Relaxed structures: P4mm PbTiO3(100) on F-43m BeSe(110)

6 cells of PbTiO3(100) on 5 of BeSe(110), with [02-1] along [1-11]; the film is strained by +1.3% and −3.9% in the plane and +1.2% along its normal. The learned potential PET-MAD placed the film on the substrate, for up to three pairs of terminations. DFT then relaxed up to 6 Å on each side of the interface, with the rest of the substrate held and the rest of the film rigid, and the same atoms of each slab alone.

The interface (50 Be, 90 O, 30 Pb, 50 Se and 30 Ti atoms), relaxed in r2SCAN+rVV10:
250
Lattice="-7.291 5.1555 0 -3.6455 -10.311 0 0 0 50.4" pbc="T T F"
Se -3.643 -9.103 6.766
Se -7.289 -3.948 6.766
Se -3.643 -3.948 6.766
Se -7.289 1.208 6.766
Se -3.643 1.208 6.766
Be -5.466 -8.102 7.314
Be -9.112 -2.946 7.314
Be -5.466 -2.946 7.314
Be -1.821 -2.946 7.314
Be -5.466 2.209 7.314
Be -3.643 -10.3 8.644
Be -7.288 -5.144 8.644
Be -3.643 -5.144 8.644
Be -7.288 0.011 8.644
Be -3.643 0.011 8.644
Se -9.112 -6.44 8.706
Se -5.467 -6.44 8.706
Se -9.112 -1.284 8.706
Se -5.467 -1.284 8.706
Se -1.821 -1.284 8.706
Se -3.645 -9.031 10.513
Be -5.467 -7.738 10.535
Se -7.29 -3.875 10.513
Se -3.645 -3.875 10.513
Be -9.112 -2.582 10.535
Be -5.467 -2.582 10.535
Be -1.821 -2.582 10.535
Se -7.29 1.28 10.513
Se -3.645 1.28 10.513
Be -5.467 2.573 10.535
Se -5.468 -6.444 12.335
Be -7.291 -5.155 12.335
Be -3.646 -5.156 12.335
Se -9.114 -1.289 12.335
Se -5.468 -1.289 12.335
Se -1.823 -1.289 12.335
Be -7.291 0 12.335
Be -3.646 0 12.335
Be 0 0 12.335
Se -5.468 3.867 12.335
Se -3.646 -9.022 14.158
Be -5.468 -7.733 14.158
Se -7.291 -3.867 14.158
Se -3.646 -3.867 14.158
Be -9.114 -2.578 14.158
Be -5.468 -2.578 14.158
Be -1.823 -2.578 14.158
Se -7.291 1.289 14.158
Se -3.646 1.289 14.158
Be -5.468 2.578 14.158
Se -5.468 -6.444 15.98
Be -7.291 -5.155 15.98
Be -3.646 -5.156 15.98
Se -9.114 -1.289 15.98
Se -5.468 -1.289 15.98
Se -1.823 -1.289 15.98
Be -7.291 0 15.98
Be -3.646 0 15.98
Be 0 0 15.98
Se -5.468 3.867 15.98
Se -3.646 -9.022 17.803
Be -5.468 -7.733 17.803
Se -7.291 -3.867 17.803
Se -3.646 -3.867 17.803
Be -9.114 -2.578 17.803
Be -5.468 -2.578 17.803
Be -1.823 -2.578 17.803
Se -7.291 1.289 17.803
Se -3.646 1.289 17.803
Be -5.468 2.578 17.803
Se -5.457 -6.464 19.648
Se -9.108 -6.446 19.613
Be -7.285 -5.172 19.599
Be -3.636 -5.151 19.607
Se -9.109 -1.285 19.608
Se -5.484 -1.278 19.625
Se -1.823 -1.283 19.636
Be -3.648 -0.01 19.606
Be -7.288 5.149 19.623
Be -7.302 0.033 19.651
Se -7.291 -3.872 21.422
Se -3.646 -3.79 21.415
Be -9.116 -2.57 21.439
Se -3.658 1.29 21.437
Be -5.482 2.588 21.447
Se -3.609 -9.068 21.451
Be -5.412 -7.817 21.464
Be -5.516 -2.53 21.485
Be -1.81 -2.537 21.502
Se -7.303 1.337 21.467
Be -3.534 -5.455 22.741
Be -7.252 -5.494 22.838
Be -3.764 -0.288 22.923
Se -9.092 -1.366 23.246
Se -5.356 -6.443 23.294
Se -5.59 -1.341 23.332
Se -5.35 3.712 23.343
Be -3.631 -10.198 23.407
Se -1.886 -1.228 23.384
Be -7.376 0.105 23.363
O -3.455 -9.348 24.646
O -7.562 0.931 24.669
O -4.042 0.531 25.755
O -3.071 -5.684 25.919
O -5.668 -4.55 25.948
Ti -2.872 -1.212 25.937
Ti -8.692 0.423 25.922
O -6.458 -7.282 26.017
Ti -4.88 -6.079 26.022
Ti -9.791 -4.769 26.011
O -8.232 -3.872 25.973
Ti -4.415 2.309 26.022
O -2.277 -2.986 26.11
Ti -6.551 -2.72 26.117
O -7.574 -1.211 26.204
O -5.781 3.727 26.204
O -4.858 -2.048 26.271
O -1.351 -0.447 26.352
O -4.839 -6.371 27.901
O -10.332 -4.442 27.853
Pb -3.749 -3.599 27.904
Pb -5.444 -0.284 27.851
O -8.485 0.557 27.906
O -4.724 2.105 27.887
Pb -7.403 3.173 27.853
Pb -5.455 -9.002 27.952
O -6.7 -2.985 27.999
Pb -9.119 -1.971 27.976
O -3.187 -1.121 28.009
Pb -7.302 -5.391 28.091
O -1.197 -0.337 29.797
O -5.811 3.948 29.793
O -3.986 -8.096 29.934
O -6.705 -7.198 29.902
Ti -4.624 -6.292 29.903
O -3.023 -5.517 29.901
O -5.809 -4.666 29.92
Ti -10.125 -4.573 29.891
O -8.503 -3.803 29.897
O -2.16 -2.923 29.909
Ti -6.47 -2.82 29.944
O -4.869 -2.039 29.924
O -7.643 -1.23 29.89
Ti -2.84 -1.131 29.9
Ti -8.287 0.615 29.854
O -6.679 1.388 29.905
Ti -4.644 2.276 29.89
O -3.962 0.514 29.991
Pb -5.416 -8.787 31.865
O -4.903 -6.384 31.863
Pb -7.239 -5.35 31.865
O -10.371 -4.666 31.863
Pb -3.593 -3.632 31.865
O -6.726 -2.947 31.863
Pb -9.061 -1.913 31.865
O -3.08 -1.229 31.863
Pb -5.416 -0.195 31.865
O -8.548 0.49 31.863
O -4.903 2.208 31.863
Pb -7.239 3.242 31.865
O -3.998 -8.12 33.833
O -6.673 -7.267 33.836
Ti -4.659 -6.244 33.835
O -3.028 -5.549 33.836
O -5.821 -4.683 33.833
Ti -10.127 -4.526 33.835
O -8.496 -3.83 33.836
O -2.175 -2.964 33.833
Ti -6.481 -2.807 33.835
O -4.85 -2.112 33.836
O -7.644 -1.246 33.833
Ti -2.836 -1.089 33.835
O -1.205 -0.393 33.836
O -3.998 0.473 33.833
Ti -8.304 0.63 33.835
O -6.673 1.325 33.836
Ti -4.659 2.348 33.835
O -5.821 3.91 33.833
Pb -5.416 -8.787 35.809
O -4.903 -6.384 35.806
Pb -7.239 -5.35 35.809
O -10.371 -4.666 35.806
Pb -3.593 -3.632 35.809
O -6.726 -2.947 35.806
Pb -9.061 -1.913 35.809
O -3.08 -1.229 35.806
Pb -5.416 -0.195 35.809
O -8.548 0.49 35.806
O -4.903 2.208 35.806
Pb -7.239 3.242 35.809
O -3.998 -8.12 37.776
O -6.673 -7.267 37.779
Ti -4.659 -6.244 37.779
O -3.028 -5.549 37.779
O -5.821 -4.683 37.776
Ti -10.127 -4.526 37.779
O -8.496 -3.83 37.779
O -2.175 -2.964 37.776
Ti -6.481 -2.807 37.779
O -4.85 -2.112 37.779
O -7.644 -1.246 37.776
Ti -2.836 -1.089 37.779
O -1.205 -0.393 37.779
O -3.998 0.473 37.776
Ti -8.304 0.63 37.779
O -6.673 1.325 37.779
Ti -4.659 2.348 37.779
O -5.821 3.91 37.776
Pb -5.374 -8.848 39.712
O -4.917 -6.364 39.732
Pb -7.197 -5.411 39.712
O -10.385 -4.645 39.732
Pb -3.551 -3.692 39.712
O -6.74 -2.927 39.732
Pb -9.02 -1.974 39.712
O -3.094 -1.208 39.732
Pb -5.374 -0.255 39.712
O -8.562 0.51 39.732
O -4.917 2.229 39.732
Pb -7.197 3.182 39.712
O -4.018 -8.107 41.725
O -6.694 -7.171 41.746
O -3.048 -5.453 41.746
O -5.84 -4.67 41.725
O -8.517 -3.734 41.746
O -2.195 -2.952 41.725
O -4.871 -2.016 41.746
O -7.663 -1.234 41.725
O -1.226 -0.297 41.746
O -4.018 0.485 41.725
O -6.694 1.421 41.746
O -5.84 3.922 41.725
Ti -4.626 -6.298 41.756
Ti -10.095 -4.579 41.756
Ti -6.449 -2.861 41.756
Ti -2.803 -1.142 41.756
Ti -8.272 0.576 41.756
Ti -4.626 2.295 41.756
Pb -5.199 -8.893 43.611
O -4.921 -6.365 43.62
Pb -7.022 -5.456 43.611
O -10.39 -4.647 43.62
Pb -3.376 -3.738 43.611
O -6.744 -2.928 43.62
Pb -8.844 -2.019 43.611
O -3.099 -1.21 43.62
Pb -5.199 -0.301 43.611
O -8.567 0.509 43.62
O -4.921 2.227 43.62
Pb -7.022 3.136 43.611

The strained slab of P4mm PbTiO3(100) alone (90 O, 30 Pb and 30 Ti atoms), relaxed in r2SCAN+rVV10:
150
Lattice="-7.291 5.1555 0 -3.6455 -10.311 0 0 0 32" pbc="T T F"
O -5.804 3.999 7.136
O -3.956 -8.046 7.174
O -3.022 -5.457 7.226
O -5.753 -4.61 7.154
O -8.477 -3.714 7.213
O -2.166 -2.888 7.193
O -4.9 -1.994 7.233
O -7.606 -1.159 7.25
O -3.995 0.585 7.21
O -6.675 -7.168 7.262
Ti -10.052 -4.517 7.34
O -1.282 -0.31 7.275
O -6.752 1.423 7.289
Ti -4.608 -6.25 7.357
Ti -6.457 -2.908 7.36
Ti -2.866 -1.186 7.36
Ti -8.343 0.549 7.373
Ti -4.627 2.368 7.353
Pb -5.492 -8.884 8.899
Pb -5.541 -0.242 8.887
Pb -7.329 3.19 8.916
Pb -9.087 -1.995 9.144
O -4.84 -6.283 9.177
Pb -7.255 -5.443 9.198
O -10.288 -4.579 9.159
Pb -3.642 -3.693 9.209
O -6.672 -2.907 9.184
O -3.065 -1.179 9.185
O -8.555 0.564 9.201
O -4.868 2.334 9.175
O -6.694 -7.162 11.136
O -8.508 -3.747 11.137
O -1.208 -0.304 11.15
O -3.962 -8.056 11.176
Ti -4.618 -6.3 11.192
O -3.044 -5.46 11.152
Ti -10.1 -4.57 11.177
O -5.81 -4.626 11.155
O -2.168 -2.911 11.166
Ti -6.44 -2.809 11.196
O -4.846 -2.04 11.168
O -7.631 -1.191 11.152
Ti -2.807 -1.069 11.18
O -3.962 0.54 11.185
Ti -8.259 0.638 11.194
O -6.674 1.418 11.163
Ti -4.635 2.317 11.174
O -5.787 3.977 11.186
Pb -5.404 -8.759 13.122
O -4.891 -6.356 13.12
Pb -7.227 -5.322 13.122
O -10.359 -4.638 13.12
Pb -3.581 -3.603 13.122
O -6.714 -2.919 13.12
Pb -9.049 -1.885 13.122
O -3.068 -1.201 13.12
Pb -5.404 -0.166 13.122
O -8.537 0.518 13.12
O -4.891 2.236 13.12
Pb -7.227 3.271 13.122
O -3.986 -8.091 15.089
O -6.661 -7.239 15.092
Ti -4.647 -6.216 15.092
O -3.016 -5.52 15.092
O -5.809 -4.654 15.089
Ti -10.115 -4.498 15.092
O -8.484 -3.802 15.092
O -2.164 -2.936 15.089
Ti -6.469 -2.779 15.092
O -4.838 -2.083 15.092
O -7.632 -1.217 15.089
Ti -2.824 -1.061 15.092
O -1.193 -0.365 15.092
O -3.986 0.501 15.089
Ti -8.292 0.658 15.092
O -6.661 1.354 15.092
Ti -4.647 2.376 15.092
O -5.809 3.938 15.089
Pb -5.404 -8.759 17.065
O -4.891 -6.356 17.063
Pb -7.227 -5.322 17.065
O -10.359 -4.638 17.063
Pb -3.581 -3.603 17.065
O -6.714 -2.919 17.063
Pb -9.049 -1.885 17.065
O -3.068 -1.201 17.063
Pb -5.404 -0.166 17.065
O -8.537 0.518 17.063
O -4.891 2.236 17.063
Pb -7.227 3.271 17.065
O -3.986 -8.091 19.032
O -6.661 -7.239 19.035
Ti -4.647 -6.216 19.035
O -3.016 -5.52 19.035
O -5.809 -4.654 19.032
Ti -10.115 -4.498 19.035
O -8.484 -3.802 19.035
O -2.164 -2.936 19.032
Ti -6.469 -2.779 19.035
O -4.838 -2.083 19.035
O -7.632 -1.217 19.032
Ti -2.824 -1.061 19.035
O -1.193 -0.365 19.035
O -3.986 0.501 19.032
Ti -8.292 0.658 19.035
O -6.661 1.354 19.035
Ti -4.647 2.376 19.035
O -5.809 3.938 19.032
Pb -5.362 -8.819 20.969
O -4.905 -6.335 20.989
Pb -7.185 -5.383 20.969
O -10.373 -4.617 20.989
Pb -3.539 -3.664 20.969
O -6.728 -2.898 20.989
Pb -9.008 -1.946 20.969
O -3.082 -1.18 20.989
Pb -5.362 -0.227 20.969
O -8.551 0.538 20.989
O -4.905 2.257 20.989
Pb -7.185 3.21 20.969
O -4.006 -8.079 22.982
O -6.682 -7.143 23.003
Ti -4.614 -6.27 23.013
O -3.037 -5.424 23.003
Ti -10.083 -4.551 23.013
O -5.828 -4.642 22.982
O -8.505 -3.706 23.003
O -2.183 -2.924 22.982
Ti -6.437 -2.833 23.013
O -4.859 -1.987 23.003
O -7.651 -1.205 22.982
Ti -2.792 -1.114 23.013
O -1.214 -0.269 23.003
O -4.006 0.513 22.982
Ti -8.26 0.604 23.013
O -6.682 1.45 23.003
Ti -4.614 2.323 23.013
O -5.828 3.95 22.982
Pb -5.187 -8.865 24.867
O -4.91 -6.337 24.877
Pb -7.01 -5.428 24.867
O -10.378 -4.619 24.877
Pb -3.364 -3.71 24.867
O -6.732 -2.9 24.877
Pb -8.833 -1.991 24.867
O -3.087 -1.182 24.877
Pb -5.187 -0.273 24.867
O -8.555 0.537 24.877
O -4.91 2.255 24.877
Pb -7.01 3.164 24.867

The interface (50 Be, 90 O, 30 Pb, 50 Se and 30 Ti atoms), relaxed in r2SCAN+rVV10:
250
Lattice="-7.291 5.1555 0 -3.6455 -10.311 0 0 0 50.4" pbc="T T F"
Se -3.643 -9.103 6.576
Se -7.289 -3.948 6.576
Se -3.643 -3.948 6.576
Se -7.289 1.208 6.576
Se -3.643 1.208 6.576
Be -5.466 -8.102 7.124
Be -9.112 -2.946 7.124
Be -5.466 -2.946 7.124
Be -1.821 -2.946 7.124
Be -5.466 2.209 7.124
Be -3.643 -10.3 8.454
Se -9.112 -6.44 8.517
Se -5.467 -6.44 8.517
Be -7.288 -5.144 8.454
Be -3.643 -5.144 8.454
Se -9.112 -1.284 8.517
Se -5.467 -1.284 8.517
Se -1.821 -1.284 8.517
Be -7.288 0.011 8.454
Be -3.643 0.011 8.454
Se -3.645 -9.031 10.324
Be -5.467 -7.738 10.346
Se -7.29 -3.875 10.324
Se -3.645 -3.875 10.324
Be -9.112 -2.582 10.346
Be -5.467 -2.582 10.346
Be -1.821 -2.582 10.346
Se -7.29 1.28 10.324
Se -3.645 1.28 10.324
Be -5.467 2.573 10.346
Se -5.468 -6.444 12.145
Be -7.291 -5.155 12.145
Be -3.646 -5.156 12.145
Se -9.114 -1.289 12.145
Se -5.468 -1.289 12.145
Se -1.823 -1.289 12.145
Be -7.291 0 12.145
Be -3.646 0 12.145
Be 0 0 12.145
Se -5.468 3.867 12.145
Se -3.646 -9.022 13.968
Be -5.468 -7.733 13.968
Se -7.291 -3.867 13.968
Se -3.646 -3.867 13.968
Be -9.114 -2.578 13.968
Be -5.468 -2.578 13.968
Be -1.823 -2.578 13.968
Se -7.291 1.289 13.968
Se -3.646 1.289 13.968
Be -5.468 2.578 13.968
Se -5.468 -6.444 15.79
Be -7.291 -5.155 15.79
Be -3.646 -5.156 15.79
Se -9.114 -1.289 15.79
Se -5.468 -1.289 15.79
Se -1.823 -1.289 15.79
Be -7.291 0 15.79
Be -3.646 0 15.79
Be 0 0 15.79
Se -5.468 3.867 15.79
Se -3.646 -9.022 17.613
Be -5.468 -7.733 17.613
Se -7.291 -3.867 17.613
Se -3.646 -3.867 17.613
Be -9.114 -2.578 17.613
Be -5.468 -2.578 17.613
Be -1.823 -2.578 17.613
Se -7.291 1.289 17.613
Se -3.646 1.289 17.613
Be -5.468 2.578 17.613
Se -5.474 -6.445 19.431
Be -7.304 -5.16 19.404
Be -3.64 -5.156 19.413
Se -9.108 -1.28 19.429
Se -5.473 -1.286 19.427
Se -1.822 -1.302 19.431
Be -3.648 -0.012 19.408
Be -0.004 -0.011 19.4
Se -5.475 3.85 19.444
Be -7.288 0.029 19.493
Se -3.648 -8.983 21.21
Se -3.644 -3.854 21.239
Se -7.299 -3.829 21.215
Se -3.655 1.292 21.244
Be -5.492 -7.727 21.272
Be -5.468 -2.559 21.264
Be -1.762 -2.604 21.268
Be -9.114 -2.531 21.281
Be -5.518 2.545 21.293
Se -7.291 1.248 21.38
Be -7.296 -5.483 22.561
Be -3.688 -5.51 22.622
Be -3.649 -0.375 22.619
Be -7.272 4.853 22.588
Se -5.448 -1.386 23.11
Se -9.171 -1.342 23.13
Se -1.781 -1.334 23.12
Se -5.464 3.838 23.145
Se -5.516 -6.515 23.161
Be -7.344 0.02 23.518
O -7.298 0.572 24.925
Pb -7.492 2.8 25.892
Pb -5.497 -0.423 26.037
Pb -7.553 -5.68 26.143
Pb -3.91 -4.072 26.131
O -6.066 -3.351 26.138
Pb -9.296 -2.318 26.148
Pb -2.041 1.195 26.122
O -4.202 1.925 26.149
O -4.156 -6.579 26.197
O -9.694 -4.767 26.164
O -2.392 -1.279 26.151
O -1.408 -3.151 27.826
O -6.981 -1.338 27.85
Ti -6.306 -3.143 27.943
Ti -2.624 -1.464 27.935
O -6.149 1.132 27.873
O -6.083 -7.468 28.016
Ti -4.479 -6.623 28.024
O -8.776 -6.548 28.026
O -2.345 -5.691 27.978
Ti -9.981 -4.894 28.01
O -4.235 -2.334 27.987
Ti -4.519 1.963 28.002
O -3.287 -8.252 28.131
O -5.079 -4.824 28.093
O -7.878 -4.036 28.076
O -0.637 -0.557 28.104
O -3.316 0.325 28.112
Ti -8.048 0.27 28.24
Pb -7.368 -5.789 30.021
Pb -3.744 -4.077 30.013
O -6.009 -3.059 30.036
Pb -9.206 -2.4 30.049
O -7.864 0.325 30.032
Pb -1.927 1.095 29.998
O -4.242 2.037 30.027
O -4.177 -6.545 30.055
O -9.664 -4.871 30.056
O -2.374 -1.44 30.051
Pb -5.388 -0.729 30.093
Pb -7.369 2.95 30.06
O -3.285 -8.23 31.996
O -6.078 -7.364 32
Ti -4.447 -6.668 31.999
O -8.753 -6.512 31.996
O -2.433 -5.646 32
Ti -9.915 -4.95 31.999
O -5.108 -4.793 31.996
O -7.901 -3.927 32
Ti -6.27 -3.231 31.999
O -1.462 -3.075 31.996
O -4.255 -2.209 32
Ti -2.624 -1.513 31.999
O -6.93 -1.356 31.996
O -0.61 -0.49 32
Ti -8.093 0.206 31.999
O -3.285 0.362 31.996
O -6.078 1.228 32
Ti -4.447 1.924 31.999
O -4.203 -6.528 33.97
Pb -7.335 -5.844 33.972
O -9.671 -4.81 33.97
Pb -3.69 -4.126 33.972
O -6.026 -3.091 33.97
Pb -9.158 -2.407 33.972
O -2.38 -1.373 33.97
Pb -5.513 -0.689 33.972
O -7.848 0.346 33.97
Pb -1.867 1.03 33.972
O -4.203 2.064 33.97
Pb -7.335 2.748 33.972
O -3.285 -8.23 35.94
O -6.078 -7.364 35.943
Ti -4.447 -6.668 35.942
O -8.753 -6.512 35.94
O -2.433 -5.646 35.943
Ti -9.915 -4.95 35.942
O -5.108 -4.793 35.94
O -7.901 -3.927 35.943
Ti -6.27 -3.231 35.942
O -1.462 -3.075 35.94
O -4.255 -2.209 35.943
Ti -2.624 -1.513 35.942
O -6.93 -1.356 35.94
O -0.61 -0.49 35.943
Ti -8.093 0.206 35.942
O -3.285 0.362 35.94
O -6.078 1.228 35.943
Ti -4.447 1.924 35.942
O -4.203 -6.528 37.913
Pb -7.335 -5.844 37.916
O -9.671 -4.81 37.913
Pb -3.69 -4.126 37.916
O -6.026 -3.091 37.913
Pb -9.158 -2.407 37.916
O -2.38 -1.373 37.913
Pb -5.513 -0.689 37.916
O -7.848 0.346 37.913
Pb -1.867 1.03 37.916
O -4.203 2.064 37.913
Pb -7.335 2.748 37.916
Ti -4.47 -6.624 39.846
Ti -9.938 -4.906 39.846
Ti -6.293 -3.187 39.846
Ti -2.647 -1.469 39.846
Ti -8.116 0.25 39.846
Ti -4.47 1.968 39.846
O -3.289 -8.261 39.861
O -6.057 -7.423 39.875
O -8.757 -6.542 39.861
O -2.412 -5.705 39.875
O -5.112 -4.824 39.861
O -7.88 -3.986 39.875
O -1.466 -3.105 39.861
O -4.234 -2.268 39.875
O -6.934 -1.387 39.861
O -0.589 -0.549 39.875
O -3.289 0.332 39.861
O -6.057 1.169 39.875
O -4.23 -6.578 41.846
O -9.698 -4.859 41.846
O -6.053 -3.141 41.846
O -2.407 -1.422 41.846
O -7.876 0.296 41.846
O -4.23 2.015 41.846
Pb -7.295 -5.743 41.979
Pb -3.65 -4.024 41.979
Pb -9.118 -2.306 41.979
Pb -5.473 -0.587 41.979
Pb -1.827 1.131 41.979
Pb -7.295 2.85 41.979
Ti -4.465 -6.602 43.673
Ti -9.934 -4.884 43.673
Ti -6.288 -3.165 43.673
Ti -2.643 -1.447 43.673
Ti -8.111 0.272 43.673
Ti -4.465 1.99 43.673
O -3.311 -8.281 43.848
O -6.046 -7.433 43.778
O -8.779 -6.562 43.848
O -2.401 -5.715 43.778
O -5.134 -4.844 43.848
O -7.869 -3.996 43.778
O -1.488 -3.125 43.848
O -4.223 -2.277 43.778
O -6.957 -1.407 43.848
O -0.578 -0.559 43.778
O -3.311 0.312 43.848
O -6.046 1.16 43.778

The strained slab of P4mm PbTiO3(100) alone (90 O, 30 Pb and 30 Ti atoms), relaxed in r2SCAN+rVV10:
150
Lattice="-7.291 5.1555 0 -3.6455 -10.311 0 0 0 30.72" pbc="T T F"
O -4.199 -6.551 6.513
Pb -7.557 -5.703 6.524
O -9.667 -4.832 6.513
Pb -3.912 -3.985 6.523
O -6.022 -3.114 6.513
Pb -9.38 -2.266 6.523
O -2.376 -1.396 6.513
Pb -5.735 -0.548 6.523
O -7.845 0.323 6.513
Pb -2.089 1.171 6.523
O -4.199 2.042 6.513
Pb -7.558 2.889 6.523
O -3.271 -8.235 8.41
O -6.063 -7.455 8.382
Ti -4.481 -6.597 8.377
O -8.739 -6.517 8.41
O -2.417 -5.736 8.382
Ti -9.949 -4.878 8.377
O -5.093 -4.798 8.41
O -7.886 -4.018 8.382
Ti -6.304 -3.16 8.377
O -1.448 -3.08 8.41
O -4.24 -2.299 8.382
O -6.916 -1.361 8.41
Ti -2.658 -1.442 8.377
O -0.595 -0.581 8.382
Ti -8.126 0.277 8.377
O -3.271 0.357 8.41
O -6.063 1.138 8.382
Ti -4.481 1.995 8.377
O -4.194 -6.539 10.402
Pb -7.372 -5.773 10.425
O -9.662 -4.821 10.402
Pb -3.727 -4.055 10.425
O -6.017 -3.102 10.402
Pb -9.195 -2.336 10.425
O -2.371 -1.384 10.402
Pb -5.55 -0.617 10.425
O -7.839 0.335 10.402
Pb -1.904 1.101 10.425
O -4.194 2.053 10.402
Pb -7.372 2.82 10.425
O -3.286 -8.217 12.354
O -6.079 -7.351 12.357
Ti -4.449 -6.655 12.357
O -8.754 -6.498 12.354
O -2.434 -5.632 12.357
Ti -9.917 -4.937 12.357
O -5.109 -4.78 12.354
O -7.902 -3.914 12.357
Ti -6.271 -3.218 12.357
O -1.463 -3.061 12.354
O -4.257 -2.195 12.357
Ti -2.626 -1.5 12.357
O -6.931 -1.343 12.354
O -0.611 -0.477 12.357
Ti -8.094 0.219 12.357
O -3.286 0.376 12.354
O -6.079 1.242 12.357
Ti -4.449 1.937 12.357
O -4.204 -6.515 14.328
Pb -7.337 -5.831 14.33
O -9.672 -4.797 14.328
Pb -3.691 -4.112 14.33
O -6.027 -3.078 14.328
Pb -9.159 -2.394 14.33
O -2.381 -1.36 14.328
Pb -5.514 -0.675 14.33
O -7.85 0.359 14.328
Pb -1.868 1.043 14.33
O -4.204 2.077 14.328
Pb -7.337 2.762 14.33
O -3.286 -8.217 16.297
O -6.079 -7.351 16.3
Ti -4.449 -6.655 16.3
O -8.754 -6.498 16.297
O -2.434 -5.632 16.3
Ti -9.917 -4.937 16.3
O -5.109 -4.78 16.297
O -7.902 -3.914 16.3
Ti -6.271 -3.218 16.3
O -1.463 -3.061 16.297
O -4.257 -2.195 16.3
Ti -2.626 -1.5 16.3
O -6.931 -1.343 16.297
O -0.611 -0.477 16.3
Ti -8.094 0.219 16.3
O -3.286 0.376 16.297
O -6.079 1.242 16.3
Ti -4.449 1.937 16.3
O -4.204 -6.515 18.271
Pb -7.337 -5.831 18.273
O -9.672 -4.797 18.271
Pb -3.691 -4.112 18.273
O -6.027 -3.078 18.271
Pb -9.159 -2.394 18.273
O -2.381 -1.36 18.271
Pb -5.514 -0.675 18.273
O -7.85 0.359 18.271
Pb -1.868 1.043 18.273
O -4.204 2.077 18.271
Pb -7.337 2.762 18.273
O -3.29 -8.248 20.218
O -6.058 -7.41 20.233
Ti -4.471 -6.611 20.203
O -8.758 -6.529 20.218
O -2.413 -5.691 20.233
Ti -9.94 -4.893 20.203
O -5.113 -4.811 20.218
O -7.881 -3.973 20.233
Ti -6.294 -3.174 20.203
O -1.468 -3.092 20.218
O -4.236 -2.254 20.233
Ti -2.649 -1.456 20.203
O -6.936 -1.373 20.218
O -0.59 -0.536 20.233
Ti -8.117 0.263 20.203
O -3.29 0.345 20.218
O -6.058 1.183 20.233
Ti -4.471 1.981 20.203
O -4.231 -6.564 22.203
O -9.7 -4.846 22.203
O -6.054 -3.127 22.203
O -2.409 -1.409 22.203
O -7.877 0.31 22.203
O -4.231 2.028 22.203
Pb -7.297 -5.73 22.336
Pb -3.651 -4.011 22.336
Pb -9.119 -2.293 22.336
Pb -5.474 -0.574 22.336
Pb -1.828 1.144 22.336
Pb -7.297 2.863 22.336
Ti -4.467 -6.589 24.03
Ti -9.935 -4.87 24.03
Ti -6.289 -3.152 24.03
Ti -2.644 -1.433 24.03
Ti -8.112 0.285 24.03
Ti -4.467 2.004 24.03
O -6.047 -7.42 24.136
O -2.402 -5.701 24.136
O -7.87 -3.983 24.136
O -4.224 -2.264 24.136
O -0.579 -0.546 24.136
O -6.047 1.173 24.136
O -3.312 -8.268 24.205
O -8.78 -6.549 24.205
O -5.135 -4.831 24.205
O -1.49 -3.112 24.205
O -6.958 -1.394 24.205
O -3.312 0.325 24.205
